Relaxed crystal structures

Sr2HoRuO6 (P21/c), relaxed in PBE:
{"group": "P2_1/c", "cell": {"a": 5.789, "b": 5.841, "c": 10.014, "beta": 124.96}, "sites": [["Sr", "4e", 0.2582, 0.0342, 0.7507], ["Ho", "2a", 0, 0, 0], ["Ru", "2d", 0.5, 0, 0.5], ["O", "4e", 0.1951, 0.0174, 0.2658], ["O", "4e", 0.2669, 0.7, 0.0366], ["O", "4e", 0.3411, 0.229, 0.0385]]}

Sr2ScRuO6 (P21/c), relaxed in PBE:
{"group": "P2_1/n", "cell": {"a": 5.683, "b": 5.675, "c": 8.012, "beta": 89.88}, "sites": [["Sr", "4e", 0.5031, 0.0183, 0.7504], ["Sc", "2a", 0, 0, 0], ["Ru", "2d", 0, 0, 0.5], ["O", "4e", 0.9491, 0.0064, 0.2579], ["O", "4e", 0.234, 0.7179, 0.0264], ["O", "4e", 0.2831, 0.2329, 0.0266]]}

Sr2RuO4 (I4/mmm), relaxed in PBE:
{"group": "I4/mmm", "cell": {"a": 3.877, "c": 12.901}, "sites": [["Sr", "4e", 0, 0, 0.3521], ["Ru", "2a", 0, 0, 0], ["O", "4c", 0, 0.5, 0], ["O", "4e", 0, 0, 0.1626]]}

Sr2MgRuO6 (I4/m), relaxed in PBE:
{"group": "I4/m", "cell": {"a": 5.579, "c": 8.002}, "sites": [["Sr", "4d", 0, 0.5, 0.25], ["Mg", "2a", 0, 0, 0], ["Ru", "2b", 0, 0, 0.5], ["O", "4e", 0, 0, 0.2585], ["O", "8h", 0.2936, 0.2237, 0]]}

LiSr2RuO6 (I4/m), relaxed in PBE:
{"group": "I4/m", "cell": {"a": 5.533, "c": 8.026}, "sites": [["Sr", "4d", 0, 0.5, 0.25], ["Li", "2a", 0, 0, 0], ["Ru", "2b", 0, 0, 0.5], ["O", "4e", 0, 0, 0.2625], ["O", "8h", 0.3012, 0.2223, 0]]}

Sr2CaRuO6 (P21/c), relaxed in PBE:
{"group": "P2_1/n", "cell": {"a": 5.768, "b": 5.894, "c": 8.205, "beta": 89.57}, "sites": [["Sr", "4e", 0.5105, 0.0455, 0.7491], ["Ca", "2a", 0, 0, 0], ["Ru", "2d", 0, 0, 0.5], ["O", "4e", 0.9205, 0.0248, 0.2726], ["O", "4e", 0.2314, 0.6891, 0.0405], ["O", "4e", 0.3159, 0.2319, 0.0461]]}

Sr2CrRuO6 (R-3), relaxed in PBE:
{"group": "R-3", "cell": {"a": 5.531, "c": 13.459}, "sites": [["Sr", "6c", 0, 0, 0.2499], ["Cr", "3a", 0, 0, 0], ["Ru", "3b", 0, 0, 0.5], ["O", "18f", 0.1982, 0.3306, 0.0827]]}

SrRhSi3 (I4mm), no spin, relaxed in PBE:
{"group": "I4mm", "cell": {"a": 4.285, "c": 9.994}, "sites": [["Sr", "2a", 0, 0, 0], ["Rh", "2a", 0, 0, 0.6473], ["Si", "2a", 0, 0, 0.4033], ["Si", "4b", 0, 0.5, 0.2556]]}

Sr2InRuO6 (P21/c), relaxed in PBE:
{"group": "P2_1/n", "cell": {"a": 5.727, "b": 5.774, "c": 8.108, "beta": 89.76}, "sites": [["Sr", "4e", 0.5077, 0.0367, 0.7501], ["In", "2a", 0, 0, 0], ["Ru", "2d", 0, 0, 0.5], ["O", "4e", 0.9257, 0.0179, 0.2628], ["O", "4e", 0.2256, 0.7013, 0.0379], ["O", "4e", 0.3012, 0.2252, 0.0406]]}
